Relaxed structures from a DFT study of MoO2Cl2 adsorbed on bare rutile SnO2(110)

They can include metastable forms and reference structures, such as a clean host or a free molecule. Learned potentials proposed many of the starting structures, and made any amorphous part.

A slab (Cl2MoO98Sn48), relaxed in r2SCAN+rVV10 with the first 72 atoms held:
149
Lattice="11.7086 0 0 4.0184 10.9974 0 0 0 34" pbc="T T F"
O 7.163 0.916 5
O 9.784 2.749 5
O 12.405 4.582 5
O 3.318 6.415 5
O 5.939 8.248 5
O 8.56 10.081 5
Sn 5.852 0 6.164
Sn 8.473 1.833 6.164
Sn 11.095 3.666 6.164
Sn 13.716 5.498 6.164
Sn 4.628 7.331 6.164
Sn 7.25 9.164 6.164
O 9.682 0.104 6.285
O 4.644 1.728 6.286
O 12.303 1.937 6.285
O 7.265 3.561 6.286
O 3.216 3.77 6.285
O 9.886 5.394 6.286
O 5.837 5.603 6.285
O 12.507 7.226 6.286
O 8.458 7.436 6.285
O 3.42 9.059 6.286
O 11.079 9.269 6.285
O 6.041 10.892 6.286
Sn 11.706 0 6.57
Sn 2.619 1.833 6.57
Sn 5.24 3.666 6.57
Sn 7.861 5.498 6.57
Sn 10.482 7.331 6.57
Sn 13.104 9.164 6.57
O 7.163 0.916 7.616
O 9.784 2.749 7.616
O 12.405 4.582 7.616
O 3.318 6.415 7.616
O 5.939 8.248 7.616
O 8.56 10.08 7.616
O 11.706 0 8.556
O 2.619 1.833 8.556
O 5.24 3.666 8.556
O 7.861 5.499 8.556
O 10.482 7.332 8.556
O 13.103 9.165 8.556
Sn 7.163 0.916 9.634
Sn 9.784 2.749 9.634
Sn 12.405 4.582 9.634
Sn 3.317 6.415 9.634
Sn 5.939 8.248 9.634
Sn 8.56 10.081 9.634
O 9.226 0.756 9.745
O 5.099 1.077 9.744
O 11.848 2.589 9.745
O 7.72 2.91 9.744
O 2.76 4.421 9.745
O 10.341 4.743 9.744
O 5.381 6.254 9.745
O 12.962 6.576 9.744
O 8.002 8.087 9.745
O 3.875 8.409 9.744
O 10.623 9.92 9.745
O 6.496 10.242 9.744
Sn 1.308 0.916 9.898
Sn 3.929 2.749 9.898
Sn 6.551 4.582 9.898
Sn 9.172 6.415 9.898
Sn 11.793 8.248 9.898
Sn 14.414 10.081 9.898
O 11.706 0 11.166
O 2.619 1.833 11.166
O 5.24 3.666 11.166
O 7.861 5.498 11.166
O 10.482 7.331 11.166
O 13.104 9.164 11.166
O 7.194 0.911 11.724
O 9.795 2.732 11.741
O 12.399 4.55 11.722
O 3.323 6.414 11.715
O 5.941 8.246 11.721
O 8.559 10.076 11.717
Sn 5.859 0 12.97
Sn 8.489 1.839 13.04
Sn 11.083 3.652 13.039
Sn 13.713 5.493 12.967
Sn 4.632 7.325 12.989
Sn 7.255 9.159 12.99
O 4.689 1.671 13.1
O 7.305 3.507 13.134
O 3.182 3.826 13.149
O 9.923 5.337 13.135
O 12.545 7.166 13.1
O 8.421 7.49 13.15
O 3.464 9.002 13.136
O 11.038 9.319 13.146
O 6.079 10.83 13.137
O 9.655 0.148 13.186
Sn 2.634 1.829 13.227
O 12.272 1.977 13.185
O 5.798 5.657 13.151
Sn 13.101 9.15 13.226
Sn 4.023 10.987 13.241
Sn 5.247 3.659 13.252
Sn 7.866 5.492 13.255
Sn 10.486 7.322 13.251
O 7.122 0.927 14.319
O 12.409 4.624 14.311
O 3.308 6.432 14.327
O 5.935 8.254 14.335
O 8.55 10.094 14.33
O 9.77 2.765 14.403
O 2.715 1.777 15.235
O 13.114 9.066 15.233
O 5.261 3.637 15.271
O 7.862 5.497 15.273
O 10.497 7.307 15.27
O 4.071 10.912 15.292
Sn 7.152 0.911 16.301
O 11.895 2.625 16.348
Sn 12.42 4.581 16.291
Sn 3.318 6.426 16.313
Sn 5.955 8.226 16.317
Sn 8.556 10.078 16.316
O 9.168 0.73 16.385
Sn 9.818 2.708 16.474
Sn 1.355 0.943 16.595
O 7.755 2.817 16.627
O 2.74 4.477 16.554
O 10.424 4.68 16.619
O 5.338 6.303 16.588
O 13.014 6.517 16.635
O 7.972 8.142 16.59
O 3.931 8.379 16.649
O 10.585 9.963 16.564
Sn 14.362 10.048 16.6
O 6.511 10.18 16.65
O 5.128 1.006 16.652
Sn 3.944 2.757 16.727
Sn 6.569 4.556 16.723
Sn 9.19 6.385 16.722
Sn 11.78 8.23 16.725
O 11.573 0.178 17.856
O 2.561 1.871 17.852
O 5.231 3.685 17.895
O 7.86 5.5 17.883
O 10.464 7.346 17.894
O 13.116 9.174 17.852
O 10.156 2.306 18.466
Mo 10.942 1.109 19.568
O 9.732 0.081 20.048
Cl 1.206 0.142 20.323
Cl 11.124 2.615 21.259

A slab (Cl2MoO98Sn48), relaxed in r2SCAN+rVV10 with the first 72 atoms held:
149
Lattice="11.7086 0 0 4.0184 10.9974 0 0 0 34" pbc="T T F"
O 7.163 0.916 5
O 9.784 2.749 5
O 12.405 4.582 5
O 3.318 6.415 5
O 5.939 8.248 5
O 8.56 10.081 5
Sn 5.852 0 6.164
Sn 8.473 1.833 6.164
Sn 11.095 3.666 6.164
Sn 13.716 5.498 6.164
Sn 4.628 7.331 6.164
Sn 7.25 9.164 6.164
O 9.682 0.104 6.285
O 4.644 1.728 6.286
O 12.303 1.937 6.285
O 7.265 3.561 6.286
O 3.216 3.77 6.285
O 9.886 5.394 6.286
O 5.837 5.603 6.285
O 12.507 7.226 6.286
O 8.458 7.436 6.285
O 3.42 9.059 6.286
O 11.079 9.269 6.285
O 6.041 10.892 6.286
Sn 11.706 0 6.57
Sn 2.619 1.833 6.57
Sn 5.24 3.666 6.57
Sn 7.861 5.498 6.57
Sn 10.482 7.331 6.57
Sn 13.104 9.164 6.57
O 7.163 0.916 7.616
O 9.784 2.749 7.616
O 12.405 4.582 7.616
O 3.318 6.415 7.616
O 5.939 8.248 7.616
O 8.56 10.08 7.616
O 11.706 0 8.556
O 2.619 1.833 8.556
O 5.24 3.666 8.556
O 7.861 5.499 8.556
O 10.482 7.332 8.556
O 13.103 9.165 8.556
Sn 7.163 0.916 9.634
Sn 9.784 2.749 9.634
Sn 12.405 4.582 9.634
Sn 3.317 6.415 9.634
Sn 5.939 8.248 9.634
Sn 8.56 10.081 9.634
O 9.226 0.756 9.745
O 5.099 1.077 9.744
O 11.848 2.589 9.745
O 7.72 2.91 9.744
O 2.76 4.421 9.745
O 10.341 4.743 9.744
O 5.381 6.254 9.745
O 12.962 6.576 9.744
O 8.002 8.087 9.745
O 3.875 8.409 9.744
O 10.623 9.92 9.745
O 6.496 10.242 9.744
Sn 1.308 0.916 9.898
Sn 3.929 2.749 9.898
Sn 6.551 4.582 9.898
Sn 9.172 6.415 9.898
Sn 11.793 8.248 9.898
Sn 14.414 10.081 9.898
O 11.706 0 11.166
O 2.619 1.833 11.166
O 5.24 3.666 11.166
O 7.861 5.498 11.166
O 10.482 7.331 11.166
O 13.104 9.164 11.166
O 7.162 0.911 11.716
O 9.816 2.744 11.724
O 12.417 4.565 11.741
O 3.311 6.383 11.722
O 5.945 8.247 11.715
O 8.562 10.078 11.721
Sn 8.48 1.832 12.97
Sn 11.11 3.671 13.04
Sn 13.705 5.484 13.039
Sn 4.626 7.325 12.967
Sn 7.254 9.158 12.989
Sn 9.876 10.991 12.99
O 9.641 0.154 13.146
O 4.682 1.665 13.137
O 7.31 3.504 13.099
O 9.926 5.339 13.134
O 5.803 5.658 13.149
O 12.544 7.169 13.134
O 3.458 8.998 13.1
O 11.042 9.322 13.15
O 6.086 10.835 13.136
Sn 2.626 1.822 13.241
O 12.276 1.981 13.186
Sn 5.255 3.661 13.227
O 3.184 3.809 13.186
O 8.42 7.489 13.151
Sn 4.014 10.983 13.226
Sn 7.869 5.491 13.252
Sn 10.487 7.324 13.255
Sn 13.108 9.154 13.251
O 7.153 0.928 14.33
O 9.743 2.76 14.318
O 3.322 6.457 14.311
O 5.93 8.264 14.327
O 8.556 10.087 14.334
O 12.392 4.598 14.402
O 5.337 3.609 15.235
O 4.028 10.897 15.233
O 2.675 1.747 15.292
O 7.883 5.469 15.271
O 10.484 7.329 15.273
O 13.119 9.139 15.27
Sn 7.16 0.912 16.316
Sn 9.774 2.743 16.3
O 2.808 4.457 16.35
Sn 3.333 6.413 16.291
Sn 5.941 8.258 16.312
Sn 8.577 10.058 16.317
O 11.79 2.561 16.381
Sn 12.439 4.539 16.474
O 9.189 0.797 16.563
Sn 1.257 0.883 16.6
O 5.114 1.014 16.649
Sn 3.977 2.774 16.595
O 10.377 4.648 16.627
O 5.362 6.309 16.554
O 13.046 6.511 16.619
O 7.96 8.134 16.588
O 3.928 8.349 16.636
O 10.594 9.974 16.589
O 6.553 10.211 16.648
O 7.75 2.838 16.651
Sn 6.566 4.589 16.727
Sn 9.191 6.387 16.723
Sn 11.813 8.217 16.722
Sn 14.402 10.062 16.726
O 0.009 0.011 17.852
O 2.487 2.01 17.856
O 5.183 3.702 17.852
O 7.853 5.517 17.895
O 10.482 7.332 17.883
O 13.086 9.178 17.894
O 12.771 4.13 18.466
Mo 1.86 2.942 19.568
O 12.362 1.918 20.064
Cl 3.831 1.97 20.322
Cl 2.054 4.46 21.248

A slab (Cl2MoO98Sn48), relaxed in r2SCAN+rVV10 with the first 72 atoms held:
149
Lattice="11.7086 0 0 4.0184 10.9974 0 0 0 34" pbc="T T F"
O 7.163 0.916 5
O 9.784 2.749 5
O 12.405 4.582 5
O 3.318 6.415 5
O 5.939 8.248 5
O 8.56 10.081 5
Sn 5.852 0 6.164
Sn 8.473 1.833 6.164
Sn 11.095 3.666 6.164
Sn 13.716 5.498 6.164
Sn 4.628 7.331 6.164
Sn 7.25 9.164 6.164
O 9.682 0.104 6.285
O 4.644 1.728 6.286
O 12.303 1.937 6.285
O 7.265 3.561 6.286
O 3.216 3.77 6.285
O 9.886 5.394 6.286
O 5.837 5.603 6.285
O 12.507 7.226 6.286
O 8.458 7.436 6.285
O 3.42 9.059 6.286
O 11.079 9.269 6.285
O 6.041 10.892 6.286
Sn 11.706 0 6.57
Sn 2.619 1.833 6.57
Sn 5.24 3.666 6.57
Sn 7.861 5.498 6.57
Sn 10.482 7.331 6.57
Sn 13.104 9.164 6.57
O 7.163 0.916 7.616
O 9.784 2.749 7.616
O 12.405 4.582 7.616
O 3.318 6.415 7.616
O 5.939 8.248 7.616
O 8.56 10.08 7.616
O 11.706 0 8.556
O 2.619 1.833 8.556
O 5.24 3.666 8.556
O 7.861 5.499 8.556
O 10.482 7.332 8.556
O 13.103 9.165 8.556
Sn 7.163 0.916 9.634
Sn 9.784 2.749 9.634
Sn 12.405 4.582 9.634
Sn 3.317 6.415 9.634
Sn 5.939 8.248 9.634
Sn 8.56 10.081 9.634
O 9.226 0.756 9.745
O 5.099 1.077 9.744
O 11.848 2.589 9.745
O 7.72 2.91 9.744
O 2.76 4.421 9.745
O 10.341 4.743 9.744
O 5.381 6.254 9.745
O 12.962 6.576 9.744
O 8.002 8.087 9.745
O 3.875 8.409 9.744
O 10.623 9.92 9.745
O 6.496 10.242 9.744
Sn 1.308 0.916 9.898
Sn 3.929 2.749 9.898
Sn 6.551 4.582 9.898
Sn 9.172 6.415 9.898
Sn 11.793 8.248 9.898
Sn 14.414 10.081 9.898
O 11.706 0 11.166
O 2.619 1.833 11.166
O 5.24 3.666 11.166
O 7.861 5.498 11.166
O 10.482 7.331 11.166
O 13.104 9.164 11.166
O 7.166 0.935 11.716
O 9.776 2.761 11.731
O 12.386 4.585 11.716
O 3.354 6.422 11.724
O 8.541 10.049 11.724
O 5.948 8.234 11.751
Sn 8.48 1.833 13.01
Sn 11.092 3.66 13.01
Sn 2.014 5.502 12.955
Sn 9.865 10.992 12.955
O 9.642 0.161 13.137
O 4.677 1.666 13.109
O 12.264 1.994 13.137
O 3.171 3.821 13.114
O 12.554 7.174 13.109
Sn 4.646 7.345 13.059
O 3.456 9.008 13.149
Sn 7.23 9.152 13.06
O 11.046 9.328 13.114
O 6.077 10.841 13.149
O 7.305 3.512 13.173
Sn 5.228 3.654 13.213
O 9.918 5.339 13.173
Sn 7.862 5.498 13.239
O 5.81 5.647 13.187
Sn 10.498 7.339 13.213
O 8.426 7.476 13.186
Sn 2.617 1.83 13.251
Sn 13.107 9.165 13.251
Sn 15.725 10.996 13.253
O 7.148 0.913 14.318
O 12.413 4.595 14.318
O 3.294 6.392 14.316
O 8.589 10.095 14.316
O 9.785 2.748 14.367
O 5.939 8.248 14.433
O 5.198 3.591 15.219
O 10.567 7.346 15.219
O 11.689 0.025 15.265
O 2.618 1.854 15.268
O 7.878 5.475 15.316
O 13.084 9.173 15.268
Sn 7.159 0.911 16.299
Sn 12.411 4.584 16.299
Sn 3.318 6.404 16.298
Sn 8.571 10.077 16.298
Sn 9.8 2.725 16.38
Sn 6.468 4.534 16.538
O 5.343 6.239 16.453
Sn 9.246 6.476 16.538
O 8.03 8.118 16.453
Sn 5.938 8.249 16.543
O 3.866 8.325 16.506
O 6.577 10.222 16.505
O 9.164 0.797 16.585
O 5.147 1.021 16.608
O 11.83 2.661 16.585
O 7.743 2.876 16.565
O 2.728 4.469 16.605
O 10.365 4.71 16.564
O 12.998 6.512 16.608
O 10.59 9.967 16.605
Sn 1.321 0.903 16.706
Sn 3.91 2.726 16.738
Sn 11.821 8.258 16.738
Sn 14.423 10.064 16.706
O 5.284 3.66 17.846
O 10.473 7.289 17.846
O 11.694 0.018 17.865
O 2.605 1.829 17.901
O 7.916 5.42 17.914
O 13.112 9.176 17.901
Cl 6.03 8.118 18.901
Cl 9.728 2.83 19.182
Mo 8.408 4.716 19.588
O 7.07 4.283 20.489
O 9.274 5.824 20.49

A slab (Cl2MoO98Sn48), relaxed in r2SCAN+rVV10 with the first 72 atoms held:
149
Lattice="11.7086 0 0 4.0184 10.9974 0 0 0 34" pbc="T T F"
O 7.163 0.916 5
O 9.784 2.749 5
O 12.405 4.582 5
O 3.318 6.415 5
O 5.939 8.248 5
O 8.56 10.081 5
Sn 5.852 0 6.164
Sn 8.473 1.833 6.164
Sn 11.095 3.666 6.164
Sn 13.716 5.498 6.164
Sn 4.628 7.331 6.164
Sn 7.25 9.164 6.164
O 9.682 0.104 6.285
O 4.644 1.728 6.286
O 12.303 1.937 6.285
O 7.265 3.561 6.286
O 3.216 3.77 6.285
O 9.886 5.394 6.286
O 5.837 5.603 6.285
O 12.507 7.226 6.286
O 8.458 7.436 6.285
O 3.42 9.059 6.286
O 11.079 9.269 6.285
O 6.041 10.892 6.286
Sn 11.706 0 6.57
Sn 2.619 1.833 6.57
Sn 5.24 3.666 6.57
Sn 7.861 5.498 6.57
Sn 10.482 7.331 6.57
Sn 13.104 9.164 6.57
O 7.163 0.916 7.616
O 9.784 2.749 7.616
O 12.405 4.582 7.616
O 3.318 6.415 7.616
O 5.939 8.248 7.616
O 8.56 10.08 7.616
O 11.706 0 8.556
O 2.619 1.833 8.556
O 5.24 3.666 8.556
O 7.861 5.499 8.556
O 10.482 7.332 8.556
O 13.103 9.165 8.556
Sn 7.163 0.916 9.634
Sn 9.784 2.749 9.634
Sn 12.405 4.582 9.634
Sn 3.317 6.415 9.634
Sn 5.939 8.248 9.634
Sn 8.56 10.081 9.634
O 9.226 0.756 9.745
O 5.099 1.077 9.744
O 11.848 2.589 9.745
O 7.72 2.91 9.744
O 2.76 4.421 9.745
O 10.341 4.743 9.744
O 5.381 6.254 9.745
O 12.962 6.576 9.744
O 8.002 8.087 9.745
O 3.875 8.409 9.744
O 10.623 9.92 9.745
O 6.496 10.242 9.744
Sn 1.308 0.916 9.898
Sn 3.929 2.749 9.898
Sn 6.551 4.582 9.898
Sn 9.172 6.415 9.898
Sn 11.793 8.248 9.898
Sn 14.414 10.081 9.898
O 11.706 0 11.166
O 2.619 1.833 11.166
O 5.24 3.666 11.166
O 7.861 5.498 11.166
O 10.482 7.331 11.166
O 13.104 9.164 11.166
O 7.162 0.909 11.715
O 9.817 2.743 11.722
O 12.418 4.565 11.741
O 3.312 6.383 11.724
O 5.944 8.247 11.717
O 8.562 10.077 11.721
Sn 8.48 1.832 12.967
Sn 11.112 3.67 13.039
Sn 13.705 5.485 13.04
Sn 4.627 7.324 12.97
Sn 7.254 9.156 12.99
Sn 9.875 10.99 12.989
O 9.642 0.154 13.149
O 4.683 1.665 13.136
O 7.31 3.503 13.1
O 9.927 5.338 13.134
O 5.804 5.658 13.147
O 12.545 7.169 13.134
O 3.458 8.997 13.099
O 6.087 10.834 13.137
Sn 2.627 1.822 13.241
O 12.277 1.979 13.186
Sn 5.255 3.662 13.226
O 3.184 3.81 13.186
O 8.421 7.488 13.15
O 11.043 9.322 13.151
Sn 4.016 10.981 13.227
Sn 7.87 5.49 13.251
Sn 10.488 7.324 13.255
Sn 13.108 9.154 13.252
O 7.151 0.929 14.327
O 9.744 2.758 14.312
O 3.322 6.456 14.319
O 5.931 8.26 14.33
O 8.556 10.085 14.335
O 12.395 4.599 14.403
O 5.331 3.619 15.233
O 4.037 10.886 15.235
O 2.682 1.75 15.292
O 7.881 5.474 15.27
O 10.486 7.328 15.273
O 13.125 9.132 15.272
Sn 7.154 0.917 16.313
O 11.798 2.554 16.35
Sn 9.781 2.733 16.291
Sn 3.328 6.421 16.3
Sn 5.945 8.248 16.316
Sn 8.577 10.056 16.317
O 2.806 4.465 16.381
Sn 12.435 4.534 16.474
O 9.183 0.792 16.553
Sn 1.27 0.879 16.596
O 5.109 1.011 16.649
Sn 3.98 2.785 16.6
O 7.759 2.839 16.636
O 10.374 4.641 16.619
O 5.356 6.303 16.563
O 13.039 6.508 16.627
O 7.963 8.132 16.589
O 10.595 9.975 16.588
O 6.551 10.204 16.65
Sn 6.573 4.585 16.726
Sn 9.195 6.385 16.722
Sn 11.813 8.219 16.723
O 3.933 8.354 16.652
Sn 14.404 10.068 16.728
O 11.692 0.065 17.852
O 2.499 2.017 17.856
O 5.227 3.657 17.852
O 7.856 5.519 17.894
O 10.483 7.331 17.884
O 13.09 9.177 17.895
O 12.702 4.081 18.466
Mo 1.839 2.925 19.568
O 3.214 3.708 20.062
Cl 2.077 0.741 20.322
Cl 12.056 3.261 21.25

A slab (Cl2MoO98Sn48), relaxed in r2SCAN+rVV10 with the first 72 atoms held:
149
Lattice="11.7086 0 0 4.0184 10.9974 0 0 0 34" pbc="T T F"
O 7.163 0.916 5
O 9.784 2.749 5
O 12.405 4.582 5
O 3.318 6.415 5
O 5.939 8.248 5
O 8.56 10.081 5
Sn 5.852 0 6.164
Sn 8.473 1.833 6.164
Sn 11.095 3.666 6.164
Sn 13.716 5.498 6.164
Sn 4.628 7.331 6.164
Sn 7.25 9.164 6.164
O 9.682 0.104 6.285
O 4.644 1.728 6.286
O 12.303 1.937 6.285
O 7.265 3.561 6.286
O 3.216 3.77 6.285
O 9.886 5.394 6.286
O 5.837 5.603 6.285
O 12.507 7.226 6.286
O 8.458 7.436 6.285
O 3.42 9.059 6.286
O 11.079 9.269 6.285
O 6.041 10.892 6.286
Sn 11.706 0 6.57
Sn 2.619 1.833 6.57
Sn 5.24 3.666 6.57
Sn 7.861 5.498 6.57
Sn 10.482 7.331 6.57
Sn 13.104 9.164 6.57
O 7.163 0.916 7.616
O 9.784 2.749 7.616
O 12.405 4.582 7.616
O 3.318 6.415 7.616
O 5.939 8.248 7.616
O 8.56 10.08 7.616
O 11.706 0 8.556
O 2.619 1.833 8.556
O 5.24 3.666 8.556
O 7.861 5.499 8.556
O 10.482 7.332 8.556
O 13.103 9.165 8.556
Sn 7.163 0.916 9.634
Sn 9.784 2.749 9.634
Sn 12.405 4.582 9.634
Sn 3.317 6.415 9.634
Sn 5.939 8.248 9.634
Sn 8.56 10.081 9.634
O 9.226 0.756 9.745
O 5.099 1.077 9.744
O 11.848 2.589 9.745
O 7.72 2.91 9.744
O 2.76 4.421 9.745
O 10.341 4.743 9.744
O 5.381 6.254 9.745
O 12.962 6.576 9.744
O 8.002 8.087 9.745
O 3.875 8.409 9.744
O 10.623 9.92 9.745
O 6.496 10.242 9.744
Sn 1.308 0.916 9.898
Sn 3.929 2.749 9.898
Sn 6.551 4.582 9.898
Sn 9.172 6.415 9.898
Sn 11.793 8.248 9.898
Sn 14.414 10.081 9.898
O 11.706 0 11.166
O 2.619 1.833 11.166
O 5.24 3.666 11.166
O 7.861 5.498 11.166
O 10.482 7.331 11.166
O 13.104 9.164 11.166
O 7.159 0.889 11.718
O 9.779 2.762 11.718
O 12.395 4.592 11.714
O 3.332 6.44 11.722
O 8.548 10.046 11.744
O 5.966 8.241 11.755
Sn 8.469 1.828 12.975
Sn 11.097 3.663 12.987
Sn 2.018 5.501 12.961
Sn 4.651 7.345 13.048
Sn 9.853 10.984 13.002
O 9.647 0.168 13.118
O 4.679 1.671 13.129
O 12.263 1.999 13.131
O 7.299 3.494 13.103
O 3.177 3.826 13.128
O 5.794 5.645 13.144
O 3.463 9.013 13.127
Sn 7.241 9.158 13.096
Sn 2.62 1.833 13.25
O 9.931 5.344 13.163
Sn 7.85 5.484 13.213
O 12.538 7.172 13.158
Sn 10.488 7.328 13.235
O 8.439 7.475 13.21
Sn 13.118 9.171 13.209
O 11.044 9.308 13.179
O 6.078 10.846 13.155
Sn 0.004 0.002 13.254
Sn 5.237 3.656 13.251
O 7.171 0.924 14.316
O 9.777 2.762 14.334
O 12.405 4.59 14.319
O 3.278 6.408 14.314
O 5.929 8.238 14.425
O 8.585 10.1 14.376
O 7.861 5.375 15.214
O 13.15 9.198 15.21
O 11.681 0.046 15.266
O 2.602 1.884 15.265
O 5.253 3.614 15.269
O 10.541 7.275 15.332
Sn 7.178 0.914 16.297
Sn 9.781 2.752 16.319
Sn 12.42 4.556 16.295
Sn 3.314 6.41 16.297
O 5.317 6.241 16.441
O 8.029 8.1 16.408
Sn 8.554 10.089 16.412
Sn 9.089 6.363 16.517
Sn 5.936 8.232 16.531
O 3.847 8.336 16.475
Sn 11.888 8.297 16.539
O 10.64 9.946 16.508
O 6.543 10.209 16.458
O 9.195 0.805 16.598
O 5.182 1.028 16.596
O 11.794 2.65 16.618
O 7.768 2.858 16.633
O 2.717 4.484 16.609
O 10.393 4.73 16.635
O 12.955 6.514 16.633
Sn 1.333 0.895 16.704
Sn 3.94 2.734 16.718
Sn 6.513 4.571 16.726
Sn 14.453 10.083 16.721
O 7.885 5.529 17.83
O 13.083 9.149 17.841
O 0.008 0.015 17.885
O 2.622 1.831 17.879
O 5.228 3.659 17.905
O 10.384 7.484 17.991
O 8.742 9.795 18.564
Cl 5.882 8.167 18.89
Mo 9.704 8.554 19.335
O 10.982 9.33 20.067
Cl 8.644 7.407 20.916

A slab (Cl2MoO98Sn48), relaxed in r2SCAN+rVV10 with the first 72 atoms held:
149
Lattice="11.7086 0 0 4.0184 10.9974 0 0 0 34" pbc="T T F"
O 7.163 0.916 5
O 9.784 2.749 5
O 12.405 4.582 5
O 3.318 6.415 5
O 5.939 8.248 5
O 8.56 10.081 5
Sn 5.852 0 6.164
Sn 8.473 1.833 6.164
Sn 11.095 3.666 6.164
Sn 13.716 5.498 6.164
Sn 4.628 7.331 6.164
Sn 7.25 9.164 6.164
O 9.682 0.104 6.285
O 4.644 1.728 6.286
O 12.303 1.937 6.285
O 7.265 3.561 6.286
O 3.216 3.77 6.285
O 9.886 5.394 6.286
O 5.837 5.603 6.285
O 12.507 7.226 6.286
O 8.458 7.436 6.285
O 3.42 9.059 6.286
O 11.079 9.269 6.285
O 6.041 10.892 6.286
Sn 11.706 0 6.57
Sn 2.619 1.833 6.57
Sn 5.24 3.666 6.57
Sn 7.861 5.498 6.57
Sn 10.482 7.331 6.57
Sn 13.104 9.164 6.57
O 7.163 0.916 7.616
O 9.784 2.749 7.616
O 12.405 4.582 7.616
O 3.318 6.415 7.616
O 5.939 8.248 7.616
O 8.56 10.08 7.616
O 11.706 0 8.556
O 2.619 1.833 8.556
O 5.24 3.666 8.556
O 7.861 5.499 8.556
O 10.482 7.332 8.556
O 13.103 9.165 8.556
Sn 7.163 0.916 9.634
Sn 9.784 2.749 9.634
Sn 12.405 4.582 9.634
Sn 3.317 6.415 9.634
Sn 5.939 8.248 9.634
Sn 8.56 10.081 9.634
O 9.226 0.756 9.745
O 5.099 1.077 9.744
O 11.848 2.589 9.745
O 7.72 2.91 9.744
O 2.76 4.421 9.745
O 10.341 4.743 9.744
O 5.381 6.254 9.745
O 12.962 6.576 9.744
O 8.002 8.087 9.745
O 3.875 8.409 9.744
O 10.623 9.92 9.745
O 6.496 10.242 9.744
Sn 1.308 0.916 9.898
Sn 3.929 2.749 9.898
Sn 6.551 4.582 9.898
Sn 9.172 6.415 9.898
Sn 11.793 8.248 9.898
Sn 14.414 10.081 9.898
O 11.706 0 11.166
O 2.619 1.833 11.166
O 5.24 3.666 11.166
O 7.861 5.498 11.166
O 10.482 7.331 11.166
O 13.104 9.164 11.166
O 7.171 0.932 11.722
O 9.803 2.738 11.749
O 12.386 4.546 11.726
O 3.327 6.438 11.719
O 5.931 8.287 11.749
O 8.518 10.096 11.735
Sn 13.71 5.505 12.949
Sn 8.484 1.851 13.041
Sn 4.638 7.34 13.026
Sn 9.865 10.996 12.979
O 9.639 0.153 13.126
O 4.686 1.688 13.142
Sn 11.071 3.66 13.07
O 3.182 3.837 13.09
O 5.797 5.665 13.123
O 12.541 7.172 13.121
O 8.417 7.493 13.139
Sn 7.245 9.164 13.073
O 11.034 9.322 13.108
Sn 2.642 1.858 13.187
O 12.277 1.979 13.23
O 7.296 3.514 13.153
O 9.921 5.345 13.153
O 3.445 9.003 13.151
Sn 13.084 9.162 13.234
O 6.066 10.865 13.236
Sn 15.701 10.985 13.194
Sn 5.243 3.683 13.251
Sn 7.859 5.505 13.259
Sn 10.476 7.336 13.251
O 7.165 0.892 14.302
O 12.444 4.601 14.315
O 3.31 6.379 14.33
O 9.777 2.746 14.434
O 5.919 8.233 14.4
O 8.586 10.088 14.361
O 2.692 1.979 15.223
O 13.065 9.139 15.248
O 15.618 10.967 15.23
O 5.181 3.74 15.275
O 7.824 5.519 15.269
O 10.489 7.357 15.264
Sn 1.266 1.017 16.243
Sn 7.181 0.912 16.279
Sn 12.385 4.63 16.292
Sn 3.317 6.386 16.315
O 11.864 2.67 16.442
Sn 8.578 10.085 16.39
O 6.49 10.283 16.375
O 9.208 0.761 16.513
O 5.135 1.068 16.455
O 7.689 2.839 16.496
O 10.399 4.753 16.483
Sn 5.923 8.245 16.453
O 7.951 8.155 16.527
O 3.858 8.366 16.506
Sn 9.755 2.786 16.552
O 13.021 6.535 16.606
O 10.618 10.002 16.584
Sn 14.353 10.035 16.641
Sn 3.966 2.738 16.709
O 2.685 4.421 16.702
Sn 6.536 4.575 16.724
O 5.298 6.295 16.666
Sn 9.153 6.433 16.7
Sn 11.774 8.255 16.725
O 0.25 0.005 17.815
O 2.505 1.449 17.854
O 5.218 3.627 17.917
O 7.852 5.496 17.867
O 10.46 7.354 17.879
O 13.126 9.158 17.893
O 5.815 8.889 18.5
Mo 5.934 10.656 18.735
Cl 9.892 2.712 18.899
Cl 8.386 10.341 18.923
O 5.686 10.916 20.358
